Relaxed surfaces of CuHg2AlTe4 (Pmn21)

Miller indices refer to the conventional cell with roughly a = 8.9 Å, b = 7.8 Å, c = 7.4 Å. A slab's termination, or an adsorbate's site, needn't be the most stable one. Unless it was free, the lattice is the bulk crystal's, which may come from another functional.

A (101) slab (8 Al, 8 Cu, 16 Hg and 32 Te atoms), relaxed in r2SCAN+rVV10 with the first 28 atoms held:
64
Lattice="11.4008 0 0 0 15.3413 0 0 0 25.4704" pbc="T T F"
Te 10.246 2.451 10.78
Te 4.546 5.22 10.78
Te 10.246 10.121 10.78
Te 4.546 12.891 10.78
Hg 3.959 2.512 11.368
Hg 9.659 5.158 11.368
Hg 3.959 10.183 11.368
Hg 9.659 12.829 11.368
Te 6.352 1.131 11.953
Te 0.651 6.539 11.953
Te 6.352 8.802 11.953
Te 0.651 14.21 11.953
Cu 0 1.211 12.735
Cu 5.701 6.46 12.735
Cu 0 8.881 12.735
Cu 5.701 14.131 12.735
Te 2.133 2.451 13.515
Te 7.834 5.22 13.515
Te 2.133 10.121 13.515
Te 7.834 12.891 13.515
Hg 7.362 2.512 14.199
Hg 1.662 5.158 14.199
Hg 7.362 10.183 14.199
Hg 1.662 12.829 14.199
Te 9.757 1.107 14.711
Te 4.057 6.563 14.711
Te 9.757 8.778 14.711
Te 4.057 14.234 14.711
Te 7.326 2.233 7.607
Te 1.625 13.109 7.607
Te 1.442 5.171 7.747
Te 7.142 10.17 7.747
Cu 10.712 5.991 8.587
Cu 5.012 9.351 8.587
Hg 6.206 4.217 8.908
Hg 0.505 11.124 8.908
Te 3.201 1.133 8.996
Te 8.901 14.209 8.996
Hg 0.976 2.743 9.054
Te 8.393 6.481 9.106
Te 2.692 8.86 9.106
Hg 6.677 12.599 9.054
Al 8.043 1.196 9.86
Al 2.317 6.385 9.871
Al 8.017 8.956 9.871
Al 2.343 14.145 9.86
Al 3.414 1.33 15.579
Al 9.156 6.281 15.574
Al 3.456 9.06 15.574
Al 9.114 14.012 15.579
Te 5.469 2.784 16.276
Te 11.169 12.557 16.276
Hg 11.3 2.566 16.484
Te 0.051 5.337 16.455
Te 5.752 10.005 16.455
Hg 5.599 12.775 16.484
Hg 5.801 6.193 16.68
Hg 0.101 9.148 16.68
Cu 6.599 0.764 16.993
Cu 0.899 14.578 16.993
Te 1.98 1.258 17.787
Te 7.681 14.083 17.787
Te 8.081 6.211 17.939
Te 2.381 9.13 17.939

A (113) slab (10 Al, 10 Cu, 20 Hg and 40 Te atoms), relaxed in r2SCAN+rVV10 with the first 30 atoms held:
80
Lattice="11.6471 0 0 3.5083 18.7889 0 0 0 25.3002" pbc="T T F"
Hg 13.39 12.505 10.563
Te 3.223 0.105 10.93
Hg 5.063 2.258 10.922
Al 9.256 11.162 11.061
Te 14.41 17.609 11.196
Te 10.178 8.696 11.269
Cu 0.797 0.839 11.45
Te 5.781 7.085 11.61
Hg 5.074 9.817 11.694
Hg 11.835 18.414 12.03
Te 10.108 16.17 12.077
Cu 12.604 8.555 12.158
Te 6.077 14.944 12.256
Te 1.749 6.1 12.362
Al 7.654 17.022 12.549
Te 9.094 4.464 12.776
Hg 8.338 7.185 12.803
Te 13.327 13.574 13.17
Hg 3.519 15.727 13.161
Al 4.204 5.842 13.301
Te 9.359 12.289 13.436
Te 5.126 3.376 13.508
Cu 10.901 14.309 13.69
Te 0.729 1.765 13.85
Hg 11.67 4.498 13.934
Te 5.056 10.85 14.317
Hg 6.783 13.094 14.27
Cu 7.552 3.235 14.397
Te 12.672 9.624 14.496
Te 8.345 0.78 14.602
Te 4.178 17.492 7.072
Te 5.076 7.63 7.299
Te 12.618 6.659 7.607
Te 11.9 16.397 7.686
Te 7.652 14.874 8.007
Hg 11.749 0.943 8.329
Te 8.227 5.249 8.499
Al 2.85 8.087 8.519
Hg 6.184 9.686 8.537
Te 4.409 3.878 8.758
Al 14.232 16.164 8.792
Hg 6.51 17.161 8.783
Te 3.599 13.783 8.888
Hg 10.249 6.999 9.059
Cu 5.826 5.948 9.242
Te 10.856 12.247 9.346
Hg 10.071 15.034 9.391
Cu 12.419 18.009 9.498
Te 7.608 1.427 9.799
Hg 2.162 4.985 9.757
Cu 5.974 14.155 9.787
Te 11.647 2.944 10.055
Te 6.781 11.629 10.243
Al 9.057 3.538 10.276
Te 2.527 9.677 10.486
Al 2.611 11.723 14.885
Te 7.642 18.176 14.914
Hg 3.14 2.193 15.249
Cu 5.905 8.696 15.296
Te 8.383 8.327 15.426
Hg 10.238 17.443 15.506
Al 10.764 0.74 15.71
Hg 10.435 10.795 15.671
Te 3.705 17.027 15.668
Te 4.333 6.821 15.765
Hg 1.605 7.343 15.917
Cu 6.175 16.453 15.9
Al 8.968 5.979 16.226
Te 11.068 14.996 16.266
Te 11.5 5.393 16.693
Hg 14.349 14.789 16.751
Te 6.539 14.208 16.888
Te 7.776 3.899 16.982
Al 9.017 13.653 17.075
Hg 5.086 4.389 17.164
Te 2.439 12.245 17.394
Cu 0.744 3.137 17.513
Te 3.14 2.683 17.96
Te 10.699 1.436 18.104
Te 9.566 11.435 18.141

A (112) slab (8 Al, 8 Cu, 16 Hg and 32 Te atoms), relaxed in r2SCAN+rVV10 with the first 23 atoms held:
64
Lattice="11.6471 0 0 -1.5435 13.6541 0 0 0 26.3533" pbc="T T F"
Te 1.68 13.614 11.052
Cu 0.797 0.77 11.445
Te 1.749 6.109 11.481
Te 9.359 12.39 11.525
Hg 8.338 7.251 11.738
Te 9.094 4.563 12.157
Hg 6.783 13.322 12.216
Al 4.204 6.008 12.45
Te 5.056 11.115 12.63
Te 1.025 9.935 13.008
Al 2.602 12.033 12.956
Te 5.126 3.61 13.059
Hg 0.023 4.786 13.295
Te 0.729 2.077 13.66
Hg 10.115 10.856 13.773
Cu 7.552 3.616 13.959
Te 8.275 8.734 14.135
Cu 5.849 9.544 14.527
Te 8.345 1.228 14.563
Te 4.307 7.51 14.607
Hg 3.287 2.371 14.82
Te 2.499 13.336 15.24
Hg 1.731 8.441 15.298
Te -0.761 11.663 7.421
Te 8.274 4.436 7.745
Te 4.336 3.277 8.008
Te 6.942 10.594 8.166
Hg 0.21 0.414 8.332
Hg 9.42 6.641 8.628
Te 2.692 9.175 8.731
Cu 6.047 4.915 8.914
Al 9.241 10.785 9.313
Hg 1.574 11.555 9.251
Hg 2.55 4.538 9.467
Te 7.553 1.053 9.736
Te 0.033 2.649 9.701
Cu 7.328 12.48 9.772
Al 9.086 3.155 9.923
Hg 5.006 9.847 10.115
Te 10.408 8.566 10.179
Te 5.782 6.884 10.516
Hg 5.033 2.343 10.582
Cu 1.346 8.638 10.807
Al 10.808 1.162 15.596
Te -0.017 6.199 15.668
Te 7.534 5.132 16.015
Al 9.204 7.175 16.13
Te -1.389 12.404 16.1
Hg 5.041 13.605 16.452
Te 5.816 10.896 16.735
Cu 0.712 4.152 16.983
Hg 5.21 6.279 17.091
Te 3.24 3.942 17.16
Cu 1.073 12.459 17.163
Hg 8.572 10.549 17.373
Hg 8.308 3.097 17.748
Te 1.532 9.964 17.658
Te 10.947 2.321 17.928
Al 4.005 9.49 18.003
Al 3.878 1.754 18.424
Te 9.345 8.211 18.446
Te 6.423 1.363 18.876
Te 2.353 0.072 19.356
Te 4.778 7.57 19.424

A (112) slab (8 Al, 8 Cu, 16 Hg and 32 Te atoms), relaxed in r2SCAN+rVV10 with the first 24 atoms held:
64
Lattice="11.6471 0 0 -1.5435 13.6541 0 0 0 26.2241" pbc="T T F"
Cu 0.797 0.77 11.08
Te 1.749 6.109 11.115
Te 9.359 12.39 11.16
Hg 8.338 7.251 11.373
Te 9.094 4.563 11.792
Hg 6.783 13.322 11.851
Al 4.204 6.008 12.085
Te 5.056 11.115 12.265
Te 1.025 9.935 12.643
Al 2.602 12.033 12.591
Te 5.126 3.61 12.694
Hg 0.023 4.786 12.93
Te 0.729 2.077 13.295
Hg 10.115 10.856 13.407
Cu 7.552 3.616 13.594
Te 8.275 8.734 13.769
Te 8.345 1.228 14.198
Te 4.307 7.51 14.242
Cu 5.849 9.544 14.162
Hg 3.287 2.371 14.455
Hg 1.731 8.441 14.933
Te 2.499 13.336 14.874
Al 10.799 1.128 15.167
Te 0.005 6.235 15.348
Te -1.07 12.219 7.097
Te 8.222 4.477 7.483
Te 6.903 10.567 7.746
Te 4.217 3.587 7.852
Hg 9.447 6.679 8.254
Hg 1.143 11.411 8.366
Te 2.63 9.184 8.477
Cu 6.577 12.818 8.599
Cu 6.042 5.083 8.668
Al 9.203 11.014 8.859
Te -0.058 2.098 9.011
Hg 1.871 4.029 9.178
Al 9.296 3.158 9.534
Te 7.472 1.246 9.694
Hg 4.949 10.019 9.668
Te 10.296 8.685 9.785
Hg 4.678 2.205 10.191
Te 5.763 7.035 10.253
Cu 1.186 8.568 10.45
Te 1.662 13.479 10.631
Te 7.491 5.09 15.685
Al 9.158 7.1 15.652
Te -1.312 12.384 15.795
Hg 6.561 0.171 16.048
Te 5.785 10.948 16.355
Hg 4.943 6.055 16.571
Cu 0.608 4.153 16.657
Te 3.121 3.83 16.904
Hg 8.472 10.705 16.935
Cu 1.017 13.095 16.895
Te 2.078 10.275 17.226
Hg 8.263 3.065 17.407
Te 10.886 2.273 17.551
Al 4.423 9.244 17.722
Hg -0.096 8.907 17.92
Al 3.825 1.608 18.101
Te 9.001 8.175 18.136
Te 6.373 1.314 18.587
Te 5.183 7.318 19.061
Te 2.241 0.117 19.266

A (012) slab (8 Al, 8 Cu, 16 Hg and 32 Te atoms), relaxed in r2SCAN+rVV10 with the first 24 atoms held:
64
Lattice="8.7645 0 0 0 16.9858 0 0 0 26.849" pbc="T T F"
Te 0 15.959 11.134
Te 4.382 16.005 11.175
Hg 2.169 0.731 11.558
Hg 6.596 0.731 11.558
Al 4.382 8.091 12.028
Te 0 5.469 12.146
Te 4.382 5.466 12.084
Cu 0 8.021 12.06
Te 2.244 12.879 12.941
Te 6.521 12.879 12.941
Al 0 14.258 13.134
Cu 4.382 14.327 13.1
Hg 2.214 4.686 13.715
Hg 6.551 4.686 13.715
Te 2.138 1.885 14.13
Te 6.626 1.885 14.13
Te 0 9.031 14.426
Te 4.382 9.077 14.468
Hg 2.169 10.789 14.851
Hg 6.596 10.789 14.851
Al 4.382 1.163 15.321
Cu 0 1.093 15.353
Te 0 15.527 15.439
Te 4.382 15.524 15.377
Te 2.155 15.38 7.345
Te 6.61 15.38 7.345
Te 4.382 5.958 7.452
Te 0 5.986 7.769
Hg 2.177 0.889 8.147
Hg 6.588 0.889 8.147
Te 0 12.161 8.559
Te 4.382 12.247 8.736
Cu 0 14.714 8.738
Al 4.382 14.831 8.733
Hg 2.379 7.194 8.814
Hg 6.386 7.194 8.814
Cu 4.382 4.655 9.632
Te 2.294 3.012 9.763
Te 6.471 3.012 9.763
Al 0 4.37 9.757
Hg 2.066 11.943 10.302
Hg 6.698 11.943 10.302
Te 2.148 8.919 10.913
Te 6.617 8.919 10.913
Te 2.299 6.178 16.126
Te 6.465 6.178 16.126
Al 0 7.516 16.609
Cu 4.382 7.858 16.689
Hg 2.242 14.619 16.994
Hg 6.523 14.619 16.994
Hg 2.228 3.801 17.404
Hg 6.536 3.801 17.404
Te 2.168 11.791 17.493
Te 6.597 11.791 17.493
Te 0 2.13 17.779
Te 4.382 2.068 17.828
Al 4.382 10.384 17.917
Cu 0 10.513 17.97
Te 0 8.265 18.981
Al 0 16.836 19.019
Cu 4.382 16.835 19.031
Te 4.382 8.273 19.157
Te 2.202 15.704 19.649
Te 6.562 15.704 19.649
